Relaxed point defects in HgCd2Te2Se (Cmc21)

Each is one defect in a periodic cell, named by the atoms that it adds and removes. Nearby atoms may have rearranged, and its site needn't be the most stable one. Unless it was free, the lattice is the bulk crystal's, which may come from another functional.

Cd in place of one Se atom (Cd17Hg8Se7Te16, charge -4), loosely relaxed in r2SCAN+rVV10:
48
Lattice="0 -7.8029 7.4019 0 -7.8029 -7.4019 13.5234 0 0" pbc="T T T"
Cd 12.314 -7.412 -5.205
Te 11.434 -10.395 -4.737
Te 9.693 -6.486 -4.727
Te 3.808 -6.415 -4.742
Se 6.704 -10.267 -4.595
Cd 1.107 -5.638 -4.295
Hg 6.755 -6.093 -4.09
Cd 4.361 -9.065 -4.035
Cd 9.027 -9.135 -3.963
Cd 12.126 -4.779 -3.675
Hg 0.517 -8.271 -3.218
Te 2.355 -12.883 -1.271
Te 2.201 -5.291 -1.255
Se 6.706 -5.058 -1.175
Se 13.494 -1.324 -1.205
Te 11.383 -13.055 -1.112
Te 4.527 -9.05 -1.138
Te 8.961 -9.054 -1.094
Te 11.238 -5.272 -0.966
Te 4.529 -1.298 -1.039
Te 8.943 -1.297 -0.952
Se 6.76 -12.968 -0.831
Se 13.512 -9.166 -0.619
Cd 2.091 -2.646 -0.321
Cd 11.26 -10.449 -0.169
Cd 8.738 -6.367 -0.177
Cd 4.603 -6.34 -0.236
Cd 11.396 -2.576 -0.17
Cd 4.51 -14.244 -0.052
Cd 9.032 -14.191 -0.093
Cd 2.25 -10.342 -0.026
Hg 6.728 -10.327 0.119
Hg 0.085 -6.522 0.081
Hg 6.705 -2.78 0.135
Hg 0.512 -14.402 0.303
Te 2.096 -2.678 2.499
Te 11.079 -10.168 2.644
Te 4.655 -6.496 2.613
Se 6.735 -10.675 2.74
Te 2.393 -10.558 2.746
Se 13.503 -6.603 2.745
Te 8.874 -6.448 2.675
Cd 2.194 -5.307 3.329
Hg 0.093 -9.239 3.536
Cd 4.706 -9.175 3.524
Cd 11.33 -5.271 3.496
Cd 8.65 -9.119 3.63
Hg 6.739 -4.982 3.885

Cd in place of one Se atom (Cd17Hg8Se7Te16, charge +3, atomic moments summing to 0.6 μB), relaxed in r2SCAN+rVV10:
48
Lattice="0 -7.8029 7.4019 0 -7.8029 -7.4019 13.5234 0 0" pbc="T T T"
Cd 11.395 -7.627 -5.933
Te 8.915 -6.546 -4.863
Te 2.367 -10.439 -4.757
Te 11.303 -10.33 -4.76
Te 4.635 -6.604 -4.816
Se 6.783 -10.463 -4.724
Cd 8.842 -9.207 -3.761
Cd 4.704 -9.211 -3.735
Cd 2.734 -4.99 -3.67
Cd 10.796 -4.912 -3.661
Hg 6.547 -5.012 -3.584
Hg 0.147 -9.665 -3.421
Te 11.21 -12.887 -1.19
Te 4.594 -1.318 -1.058
Te 2.147 -13.072 -1.026
Se 6.651 -12.866 -1.009
Te 4.521 -9.099 -0.975
Te 8.954 -9.083 -1.004
Te 11.285 -5.334 -0.997
Te 2.31 -5.209 -0.976
Se 6.782 -5.082 -0.98
Se 0.067 -1.324 -1.03
Te 9.117 -1.261 -0.98
Se 0.021 -9.105 -0.912
Cd 8.812 -14.121 -0.359
Cd 11.468 -2.675 -0.262
Cd 4.569 -14.261 -0.244
Cd 2.19 -10.419 -0.164
Cd 11.316 -10.284 -0.165
Cd 2.238 -2.521 -0.167
Hg 13.41 -14.366 -0.109
Cd 4.698 -6.442 -0.103
Cd 8.84 -6.447 -0.115
Hg 0.098 -6.577 -0.038
Hg 6.833 -2.565 0.033
Hg 6.739 -10.416 0.083
Te 2.329 -10.329 2.634
Te 11.366 -10.295 2.639
Se 0.044 -6.573 2.626
Se 6.896 -10.439 2.732
Te 4.573 -6.503 2.688
Te 8.952 -6.445 2.675
Cd 11.393 -5.367 3.403
Cd 4.742 -9.149 3.536
Cd 2.187 -5.323 3.532
Cd 9.002 -9.084 3.597
Hg 0.112 -9.033 3.733
Hg 6.727 -5.103 3.752

Cd in place of one Se atom (Cd17Hg8Se7Te16, charge -1, atomic moments summing to 0.5 μB), relaxed in r2SCAN+rVV10:
48
Lattice="0 -7.8029 7.4019 0 -7.8029 -7.4019 13.5234 0 0" pbc="T T T"
Se 6.741 -10.549 -4.756
Te 2.089 -10.427 -4.781
Cd 12.469 -7.423 -4.829
Te 4.485 -6.567 -4.831
Te 8.846 -6.515 -4.814
Te 11.449 -10.152 -4.748
Cd 1.793 -5.801 -4.202
Cd 4.537 -9.292 -4.021
Cd 8.897 -9.24 -3.962
Cd 11.136 -5.203 -3.731
Hg 6.64 -5.126 -3.722
Hg 0.971 -8.164 -3.033
Te 2.323 -12.976 -1.163
Te 2.158 -5.145 -1.212
Te 11.448 -13.085 -1.058
Se 6.792 -12.927 -1.09
Te 4.447 -9.087 -1.146
Te 8.979 -9.073 -1.116
Te 4.465 -1.319 -1.098
Te 8.971 -1.286 -1.07
Se 6.705 -5.145 -1.046
Se 13.514 -1.105 -1.023
Te 11.324 -5.199 -0.938
Se 13.48 -9.127 -0.718
Cd 8.989 -14.167 -0.268
Cd 4.491 -6.395 -0.263
Cd 4.666 -14.235 -0.245
Cd 11.255 -10.461 -0.178
Cd 8.875 -6.4 -0.191
Cd 2.042 -2.54 -0.184
Cd 11.409 -2.473 -0.194
Cd 2.165 -10.392 -0.071
Hg 6.703 -10.391 -0.096
Hg 6.71 -2.621 -0.031
Hg 0.147 -6.565 0.12
Hg 0.372 -14.203 0.501
Se 6.742 -10.444 2.61
Te 4.472 -6.654 2.567
Te 9.077 -6.43 2.633
Te 2.153 -10.744 2.717
Te 11.243 -10.405 2.667
Se 13.494 -6.604 2.762
Cd 2.158 -5.284 3.424
Cd 4.508 -9.345 3.494
Cd 8.873 -9.126 3.509
Hg 6.7 -5.293 3.629
Cd 11.449 -5.101 3.553
Hg 0.053 -9.174 3.761

Cd in place of one Se atom (Cd17Hg8Se7Te16, charge -3, atomic moments summing to 0.5 μB), relaxed in r2SCAN+rVV10:
48
Lattice="0 -7.8029 7.4019 0 -7.8029 -7.4019 13.5234 0 0" pbc="T T T"
Cd 12.315 -7.429 -4.947
Te 4.111 -6.433 -4.752
Se 6.73 -10.412 -4.711
Te 11.452 -10.226 -4.674
Te 9.229 -6.397 -4.674
Cd 1.119 -5.563 -4.223
Cd 4.466 -9.153 -4.077
Cd 8.938 -9.135 -3.97
Hg 6.65 -5.479 -4.029
Cd 11.845 -5.036 -3.606
Hg 1.054 -8.188 -3.226
Te 2.152 -5.262 -1.26
Te 2.325 -12.952 -1.227
Te 4.445 -9.108 -1.173
Se 6.705 -5.153 -1.151
Te 8.98 -9.086 -1.099
Te 4.507 -1.293 -1.085
Se 0.006 -1.245 -1.139
Te 11.46 -13.134 -1.01
Se 6.786 -12.948 -0.954
Te 8.966 -1.294 -0.989
Se 13.421 -9.137 -0.807
Te 11.256 -5.2 -0.833
Cd 4.539 -6.403 -0.292
Cd 2.094 -2.642 -0.308
Cd 8.794 -6.41 -0.162
Cd 4.591 -14.213 -0.125
Cd 9.013 -14.182 -0.121
Cd 11.269 -10.499 -0.144
Cd 2.105 -10.366 -0.111
Cd 11.431 -2.486 -0.118
Hg 6.694 -10.347 -0.014
Hg 6.703 -2.729 -0.005
Hg 0.082 -6.604 0.096
Hg 0.556 -14.491 0.487
Te 2.151 -2.715 2.492
Te 4.597 -6.591 2.553
Te 2.236 -10.63 2.685
Se 6.737 -10.511 2.661
Te 11.135 -10.324 2.683
Te 9.005 -6.429 2.678
Se 13.504 -6.582 2.754
Cd 2.22 -5.328 3.377
Cd 4.579 -9.257 3.498
Hg 0.027 -9.175 3.615
Cd 8.77 -9.107 3.593
Cd 11.408 -5.161 3.598
Hg 6.727 -5.134 3.764

Cd in place of one Te atom (Cd17Hg8Se8Te15, charge +2), loosely relaxed in r2SCAN+rVV10:
48
Lattice="0 -7.8029 7.4019 0 -7.8029 -7.4019 13.5234 0 0" pbc="T T T"
Te 2.218 -10.449 -4.693
Te 11.234 -10.429 -4.712
Se 13.496 -6.632 -4.699
Te 4.598 -6.52 -4.663
Te 9.008 -6.519 -4.745
Se 6.749 -10.485 -4.642
Cd 2.15 -5.309 -4.38
Cd 11.38 -5.274 -3.928
Cd 4.604 -9.199 -3.847
Cd 8.872 -9.16 -3.825
Hg 13.448 -9.132 -3.681
Hg 6.857 -5.09 -3.696
Te 11.329 -5.116 -1.097
Te 9.006 -1.254 -1.06
Te 11.268 -12.964 -1.035
Se 6.728 -12.934 -0.974
Te 4.488 -9.12 -1.027
Te 9.022 -9.061 -1.028
Se 0.075 -9.018 -1.004
Se 6.8 -5.057 -1.018
Te 4.586 -1.367 -1.037
Se 13.496 -1.253 -0.998
Te 2.251 -13.023 -0.945
Cd 11.411 -10.292 -0.187
Cd 8.942 -6.383 -0.201
Cd 2.254 -5.246 -0.22
Cd 4.646 -14.302 -0.11
Cd 8.888 -14.2 -0.15
Cd 11.337 -2.48 -0.098
Hg 13.448 -14.343 -0.012
Hg 6.805 -10.426 -0.009
Cd 2.15 -10.349 -0.048
Cd 4.969 -6.599 -0.047
Cd 2.169 -2.226 -0.049
Hg 6.868 -2.589 0.129
Hg 13.184 -6.692 0.15
Te 11.205 -10.414 2.624
Te 9.005 -6.512 2.617
Se 6.727 -10.445 2.666
Te 4.529 -6.459 2.708
Te 2.198 -10.375 2.784
Se 0.007 -6.597 2.766
Cd 4.619 -9.152 3.534
Cd 8.847 -9.156 3.54
Cd 11.353 -5.29 3.562
Hg 13.371 -9.151 3.745
Cd 2.13 -5.301 3.653
Hg 6.86 -5.171 3.777

Cd in place of one Te atom (Cd17Hg8Se8Te15, charge -2), loosely relaxed in r2SCAN+rVV10:
48
Lattice="0 -7.8029 7.4019 0 -7.8029 -7.4019 13.5234 0 0" pbc="T T T"
Te 4.617 -6.562 -4.946
Se 13.43 -6.631 -4.9
Se 6.695 -10.447 -4.792
Te 11.256 -10.423 -4.78
Te 8.975 -6.524 -4.767
Te 2.166 -10.432 -4.639
Cd 2.161 -5.378 -4.151
Cd 8.858 -9.215 -3.892
Cd 11.376 -5.301 -3.855
Cd 4.567 -9.168 -3.826
Hg 6.714 -5.183 -3.711
Hg 13.431 -9 -3.584
Cd 2.024 -5.762 -1.546
Se 6.747 -12.743 -1.082
Te 8.986 -9.139 -1.058
Se 6.876 -5.057 -1.057
Te 4.458 -1.301 -1.088
Te 9.124 -1.19 -1.075
Te 11.314 -13.017 -0.967
Se 13.458 -8.849 -0.957
Te 4.35 -8.619 -1.044
Te 11.418 -5.307 -1.049
Te 2.196 -12.978 -0.882
Se 0.338 -1.668 -0.834
Cd 4.69 -14.204 -0.36
Cd 2.086 -10.193 -0.29
Cd 9.003 -6.416 -0.266
Hg 13.499 -14.706 -0.162
Cd 8.838 -14.107 -0.181
Cd 11.457 -10.313 -0.158
Cd 11.46 -2.64 -0.234
Hg 6.512 -10.132 -0.094
Hg 6.816 -2.483 -0.132
Cd 4.472 -5.552 -0.035
Cd 2.704 -3.371 0.063
Hg 0.515 -6.065 0.621
Te 2.219 -10.432 2.548
Se 6.75 -10.467 2.599
Te 8.928 -6.494 2.59
Te 11.276 -10.408 2.674
Te 4.409 -6.542 2.679
Se 13.398 -6.697 3.168
Cd 4.595 -9.247 3.504
Cd 8.872 -9.163 3.506
Hg 6.653 -5.165 3.635
Cd 11.253 -5.249 3.622
Cd 2.063 -5.293 3.723
Hg 0.032 -9.302 3.953

Cd in place of one Te atom (Cd17Hg8Se8Te15, charge -4), relaxed in r2SCAN+rVV10:
48
Lattice="0 -7.8029 7.4019 0 -7.8029 -7.4019 13.5234 0 0" pbc="T T T"
Te 2.403 -10.363 -4.929
Te 11.283 -10.324 -4.847
Te 9.051 -6.416 -4.675
Se 6.771 -10.419 -4.641
Se 0.258 -6.346 -4.576
Te 4.363 -6.305 -4.587
Hg 0.141 -8.976 -4.029
Cd 8.933 -9.116 -3.839
Cd 4.628 -9.018 -3.821
Cd 11.507 -5.248 -3.75
Hg 6.713 -5.138 -3.635
Cd 2.316 -5.074 -2.485
Se 13.493 -9.955 -1.401
Hg 0.727 -7.265 -1.378
Te 11.153 -13.011 -1.023
Te 4.55 -8.99 -0.992
Te 8.936 -9.036 -1.001
Se 6.692 -5.217 -0.954
Te 4.372 -1.443 -0.98
Te 8.917 -1.383 -1.023
Te 2.339 -13.103 -0.909
Se 6.744 -13.013 -0.895
Te 11.464 -5.314 -0.935
Cd 1.739 -2.845 -0.704
Cd 4.11 -6.114 -0.412
Cd 11.403 -2.586 -0.313
Cd 8.967 -6.282 -0.195
Cd 8.884 -14.333 -0.099
Cd 2.241 -10.369 -0.098
Cd 11.261 -10.322 -0.088
Cd 4.657 -14.418 0.026
Hg 6.66 -10.468 0.068
Hg 6.646 -2.743 0.063
Hg 13.428 -14.226 0.214
Cd 1.49 -5.33 0.424
Se 0.114 -6.351 2.635
Te 4.553 -6.436 2.603
Te 2.305 -10.536 2.707
Te 11.358 -10.344 2.72
Te 9.079 -6.424 2.669
Se 6.773 -10.389 2.766
Cd 8.952 -9.106 3.534
Cd 4.571 -9.071 3.592
Hg 0.233 -8.85 3.581
Cd 11.487 -5.169 3.568
Cd 2.245 -5.126 3.723
Hg 6.741 -5.212 3.815
Se 13.367 -8.798 6.302

Cd in place of one Te atom (Cd17Hg8Se8Te15, charge +1, atomic moments summing to 0.5 μB), relaxed in r2SCAN+rVV10:
48
Lattice="0 -7.8029 7.4019 0 -7.8029 -7.4019 13.5234 0 0" pbc="T T T"
Te 8.988 -6.547 -4.762
Te 2.212 -10.519 -4.695
Te 11.225 -10.446 -4.722
Se 6.721 -10.499 -4.626
Se 13.457 -6.684 -4.648
Te 4.561 -6.532 -4.636
Cd 2.093 -5.321 -4.315
Cd 11.34 -5.288 -3.864
Cd 4.564 -9.224 -3.811
Cd 8.866 -9.187 -3.822
Hg 6.851 -5.113 -3.693
Hg 13.462 -9.235 -3.591
Te 11.279 -5.177 -1.064
Te 9.022 -1.249 -1.053
Te 11.266 -12.984 -1.007
Se 6.705 -12.907 -0.978
Te 9.008 -9.1 -1.022
Se 0.006 -9.006 -0.957
Te 4.443 -9.046 -0.988
Se 6.907 -5.047 -1.02
Te 4.649 -1.297 -1.039
Te 2.219 -13.01 -0.934
Se 0.001 -1.302 -0.945
Cd 2.507 -5.078 -0.621
Cd 8.862 -14.193 -0.168
Cd 4.619 -14.248 -0.089
Cd 11.398 -10.311 -0.139
Hg 0.16 -6.366 -0.126
Cd 4.935 -6.444 -0.111
Cd 8.969 -6.443 -0.136
Cd 11.337 -2.554 -0.123
Hg 13.44 -14.38 0.038
Hg 6.747 -10.391 -0.019
Cd 2.092 -10.327 -0.045
Cd 2.259 -2.2 -0.036
Hg 6.889 -2.599 0.141
Se 6.725 -10.465 2.665
Te 11.235 -10.434 2.667
Se 13.461 -6.607 2.687
Te 4.475 -6.51 2.677
Te 8.977 -6.526 2.673
Te 2.154 -10.389 2.815
Cd 4.597 -9.195 3.524
Cd 8.86 -9.194 3.538
Cd 11.358 -5.305 3.577
Cd 2.049 -5.397 3.657
Hg 13.354 -9.012 3.786
Hg 6.759 -5.222 3.756

Cd in place of one Te atom (Cd17Hg8Se8Te15, charge -1, atomic moments summing to 0.5 μB), relaxed in r2SCAN+rVV10:
48
Lattice="0 -7.8029 7.4019 0 -7.8029 -7.4019 13.5234 0 0" pbc="T T T"
Te 11.237 -10.455 -4.784
Se 13.381 -6.668 -4.836
Te 4.516 -6.532 -4.793
Te 8.93 -6.518 -4.767
Te 2.204 -10.424 -4.685
Se 6.699 -10.443 -4.737
Cd 2.027 -5.347 -4.151
Cd 8.871 -9.202 -3.874
Cd 11.319 -5.294 -3.862
Cd 4.571 -9.18 -3.753
Hg 6.704 -5.136 -3.707
Hg 13.427 -9.096 -3.63
Cd 2.066 -5.45 -1.41
Te 11.297 -5.245 -1.05
Te 4.668 -1.188 -1.096
Te 9.172 -1.221 -1.065
Te 11.326 -13.127 -1.035
Te 2.192 -13.005 -0.962
Se 6.743 -12.74 -1.003
Te 9.012 -9.131 -1.048
Se 13.427 -9.132 -0.991
Te 4.347 -8.619 -0.985
Se 6.852 -5.067 -1.039
Se 0.388 -1.618 -0.885
Cd 4.659 -14.129 -0.203
Cd 8.838 -14.149 -0.189
Cd 2.162 -10.26 -0.233
Cd 8.94 -6.438 -0.178
Cd 11.533 -2.579 -0.21
Hg 0.021 -14.68 -0.115
Cd 11.359 -10.469 -0.125
Hg 6.541 -10.109 -0.109
Cd 4.478 -5.472 0.048
Cd 2.841 -3.06 -0.011
Hg 6.928 -2.54 -0.045
Hg 0.182 -6.551 0.114
Se 6.761 -10.462 2.59
Te 2.22 -10.412 2.61
Te 11.301 -10.403 2.696
Te 4.447 -6.52 2.686
Te 8.905 -6.503 2.651
Se 13.463 -6.657 2.831
Cd 4.62 -9.237 3.492
Cd 8.88 -9.188 3.521
Cd 11.308 -5.315 3.544
Cd 2.069 -5.293 3.628
Hg 6.656 -5.144 3.734
Hg 0.025 -9.129 3.912

Te in place of one Cd atom (Cd31Hg16Se16Te33, charge +2), relaxed in r2SCAN+rVV10:
96
Lattice="0 -15.6057 0 -13.5234 -7.8029 0 0 -7.8029 -14.8038" pbc="T T T"
Hg -6.739 -18.231 -14.786
Hg -0.01 -14.293 -14.788
Te -2.252 -18.228 -12.165
Te -4.51 -14.38 -12.153
Se -6.715 -10.477 -12.156
Se -13.486 -22.198 -12.111
Te -9.004 -22.155 -12.124
Te -4.558 -22.092 -12.13
Se -6.786 -18.284 -12.11
Te -11.275 -18.227 -12.15
Te -2.288 -10.464 -12.149
Se -0.141 -6.729 -12.109
Te -11.289 -25.869 -12.048
Te -8.757 -14.273 -12.045
Cd -2.194 -20.883 -11.255
Te -11.366 -13.133 -11.318
Cd -2.136 -13.141 -11.292
Cd -4.621 -9.15 -11.256
Cd -8.776 -24.798 -11.187
Cd -11.356 -20.897 -11.236
Cd -4.634 -17.053 -11.23
Cd -8.919 -17.024 -11.222
Hg -6.803 -20.763 -11.057
Hg -0.039 -9.312 -10.997
Hg -0.222 -16.788 -10.944
Hg -6.389 -12.78 -10.883
Te -2.225 -12.962 -8.467
Te -8.911 -24.65 -8.396
Te -11.268 -20.778 -8.424
Se -6.746 -20.701 -8.391
Te -2.271 -20.705 -8.45
Te -8.988 -16.929 -8.42
Te -4.511 -16.864 -8.429
Se -13.491 -16.838 -8.368
Te -11.28 -12.982 -8.432
Te -4.481 -9.059 -8.443
Se 0.001 -16.763 -8.329
Se -6.709 -12.856 -8.296
Cd -11.325 -25.79 -7.596
Cd -8.803 -14.281 -7.594
Cd -8.882 -21.962 -7.509
Cd -4.62 -22.002 -7.536
Cd -11.365 -18.132 -7.475
Cd -2.142 -18.049 -7.477
Cd -4.56 -14.198 -7.519
Cd -2.131 -10.31 -7.521
Hg -0.223 -6.581 -7.356
Hg -6.709 -18.225 -7.328
Hg -0.006 -14.212 -7.314
Hg -6.67 -10.328 -7.248
Te -8.997 -14.308 -4.781
Te -11.264 -10.441 -4.785
Se -13.503 -22.179 -4.658
Te -8.999 -22.123 -4.699
Se -6.758 -18.283 -4.669
Te -2.24 -18.25 -4.69
Te -11.263 -18.23 -4.676
Se -13.478 -14.404 -4.72
Te -4.495 -14.333 -4.714
Te -2.244 -10.423 -4.715
Te -4.502 -6.514 -4.726
Se -6.757 -10.482 -4.619
Cd -2.099 -5.333 -3.852
Cd -11.364 -20.9 -3.782
Cd -8.886 -16.963 -3.836
Cd -4.615 -17.001 -3.826
Cd -11.36 -13.094 -3.835
Cd -2.129 -13.099 -3.822
Cd -8.919 -9.191 -3.826
Cd -4.612 -9.179 -3.816
Hg -13.504 -24.71 -3.723
Hg -6.744 -20.792 -3.669
Hg -6.746 -13.017 -3.685
Hg -0.001 -9.111 -3.665
Te -8.99 -16.868 -1.01
Se -13.474 -16.797 -0.985
Te -4.483 -16.849 -1.015
Te -11.274 -12.981 -1.031
Se -6.77 -12.909 -1.012
Te -2.275 -12.935 -1.008
Te -8.991 -9.077 -1.003
Te -4.512 -9.059 -1.005
Se -13.505 -9.031 -1.027
Te -2.234 -5.17 -1.036
Se -6.779 -5.126 -0.987
Te -11.302 -20.791 -0.943
Cd -11.375 -10.304 -0.166
Cd -2.107 -10.247 -0.181
Cd -4.617 -6.375 -0.169
Cd -2.114 -2.496 -0.15
Hg -6.72 -18.219 -0.068
Cd -11.353 -18.105 -0.126
Hg -0.078 -14.349 -0.062
Cd -8.889 -14.191 -0.13
Cd -4.645 -14.184 -0.133
Cd -8.914 -6.414 -0.126

One Cd vacancy (Cd31Hg16Se16Te32, charge -2), relaxed in r2SCAN+rVV10:
95
Lattice="0 -15.6057 0 -13.5234 -7.8029 0 0 -7.8029 -14.8038" pbc="T T T"
Cd -11.38 -25.936 -14.797
Hg -6.765 -18.223 -14.767
Hg 0.001 -14.341 -14.76
Cd -8.926 -14.217 -14.801
Hg -6.781 -26.047 -14.74
Hg -13.506 -29.965 -14.565
Te -11.259 -26.372 -12.05
Se -13.518 -22.203 -12.089
Te -9 -22.143 -12.132
Te -4.488 -22.115 -12.136
Se -6.78 -18.261 -12.095
Te -11.297 -18.185 -12.118
Te -2.201 -18.225 -12.112
Te -4.536 -14.306 -12.131
Se -6.783 -10.504 -12.082
Te -2.217 -10.397 -12.123
Se -13.274 -14.197 -11.986
Te -9.312 -14.178 -12.045
Cd -9.029 -24.868 -11.331
Cd -11.382 -20.863 -11.278
Cd -2.031 -20.946 -11.289
Cd -4.59 -17.003 -11.283
Cd -8.901 -16.836 -11.336
Cd -2.137 -13.085 -11.263
Cd -4.644 -9.205 -11.28
Hg -13.297 -24.766 -11.16
Hg -6.936 -13.12 -11.178
Hg -0.015 -8.857 -11.151
Hg -6.753 -20.781 -11.095
Te -11.285 -12.989 -8.797
Te -9.033 -24.715 -8.469
Te -9.001 -16.857 -8.469
Se -13.484 -24.657 -8.435
Te -11.282 -20.795 -8.446
Te -2.196 -20.833 -8.442
Se -6.758 -20.731 -8.407
Te -4.506 -16.902 -8.446
Se -13.52 -16.802 -8.428
Se -6.781 -12.953 -8.448
Te -2.237 -13.001 -8.433
Te -4.521 -9.102 -8.445
Cd -11.387 -26.088 -7.593
Cd -8.899 -22.051 -7.579
Cd -4.594 -22.014 -7.585
Cd -11.383 -18.098 -7.599
Cd -2.104 -18.149 -7.61
Cd -4.648 -14.216 -7.584
Cd -9.033 -14.125 -7.616
Cd -2.108 -10.306 -7.582
Hg -13.514 -22.181 -7.399
Hg -6.789 -18.206 -7.405
Hg -13.301 -14.24 -7.414
Hg -6.794 -10.454 -7.437
Te -9.005 -22.122 -4.751
Te -11.28 -18.229 -4.765
Te -2.23 -18.217 -4.763
Te -9.005 -14.317 -4.772
Te -11.281 -10.425 -4.751
Se -13.516 -22.191 -4.714
Se -6.761 -18.293 -4.71
Se -13.513 -14.39 -4.72
Te -4.515 -14.316 -4.749
Se -6.76 -10.486 -4.732
Te -2.225 -10.418 -4.746
Te -4.522 -6.512 -4.744
Cd -8.905 -16.991 -3.86
Cd -4.617 -16.996 -3.862
Cd -8.896 -9.192 -3.853
Cd -4.617 -9.195 -3.868
Cd -2.125 -5.288 -3.869
Cd -11.385 -20.896 -3.807
Cd -11.379 -13.097 -3.848
Cd -2.127 -13.095 -3.84
Hg -13.516 -24.689 -3.658
Hg -13.502 -16.883 -3.654
Hg -6.769 -12.987 -3.683
Hg -6.771 -20.796 -3.65
Te -11.3 -20.803 -1.013
Se -13.504 -16.852 -0.977
Te -9.02 -16.912 -1.039
Te -4.533 -16.908 -1.038
Te -11.279 -12.996 -1.028
Te -2.196 -13.029 -1.025
Se -6.754 -12.933 -1.001
Te -9.001 -9.074 -1.031
Te -4.503 -9.109 -1.044
Se -6.785 -5.15 -0.977
Te -2.239 -5.196 -1.043
Se 0.001 -1.21 -0.985
Cd -4.597 -14.22 -0.153
Cd -8.893 -14.238 -0.147
Cd -2.125 -10.356 -0.116
Cd -11.381 -10.316 -0.125
Cd -4.628 -6.431 -0.144
Cd -2.14 -2.517 -0.136
